Relaxed surfaces of RhPdBi2 (P-3m1)

Miller indices refer to the conventional cell with roughly a = 4.2 Å, c = 5.7 Å. A slab's termination, or an adsorbate's site, needn't be the most stable one. Unless it was free, the lattice is the bulk crystal's, which may come from another functional.

A (10-11) slab with CO added as an adsorbate (Bi12COPd6Rh6), relaxed in r2SCAN with the first 13 atoms held:
26
Lattice="7.0628 0 0 -2.5234 8.0573 0 0 0 23.6742" pbc="T T F"
Bi 3.361 3.179 7.238
Bi 2.273 7.269 7.172
Bi -0.254 2.249 7.354
Pd 2.389 0.517 7.507
Bi -1.307 5.953 7.712
Pd 1.044 4.622 7.758
Rh 7.025 0.01 8.731
Rh 4.617 1.442 8.996
Rh 3.357 5.448 8.968
Bi 2.268 0.734 10.247
Pd -0.265 2.226 10.542
Bi 0.988 4.745 10.467
Pd -1.504 6.067 10.633
Bi 4.284 3.545 10.703
Bi 2.944 7.509 10.8
Rh 2.079 2.632 12.328
Rh 0.651 7.154 12.313
Bi -0.42 2.267 13.26
Bi -1.502 6.026 13.431
Pd 4.317 3.707 13.548
Pd 3.217 7.501 13.47
Bi 1.848 5.018 13.82
Rh 1.16 0.452 14.326
Bi 3.653 1.115 14.267
C 0.642 0.299 16.075
O 0.323 0.212 17.177

A (10-11) slab with CO added as an adsorbate (Bi12COPd6Rh6), relaxed in r2SCAN with the first 13 atoms held:
26
Lattice="7.0628 0 0 -2.5234 8.0573 0 0 0 23.6742" pbc="T T F"
Bi 3.361 3.179 7.238
Bi 2.273 7.269 7.172
Bi -0.254 2.249 7.354
Pd 2.389 0.517 7.507
Bi -1.307 5.953 7.712
Pd 1.044 4.622 7.758
Rh 7.025 0.01 8.731
Rh 4.617 1.442 8.996
Rh 3.357 5.448 8.968
Bi 2.268 0.734 10.247
Pd -0.265 2.226 10.542
Bi 0.988 4.745 10.467
Pd -1.504 6.067 10.633
Bi 4.315 3.556 10.706
Bi 3.045 7.582 10.976
Rh 1.938 2.803 12.129
Rh 0.722 6.913 12.197
Rh 0.729 0.213 12.418
Pd 4.211 3.602 13.432
Bi -0.459 2.337 13.461
Bi -1.478 5.971 13.685
Bi 1.832 4.997 13.915
Bi 2.943 1.024 14.019
Pd 2.893 7.658 13.973
C 3.243 7.755 15.844
O 3.422 7.81 16.971
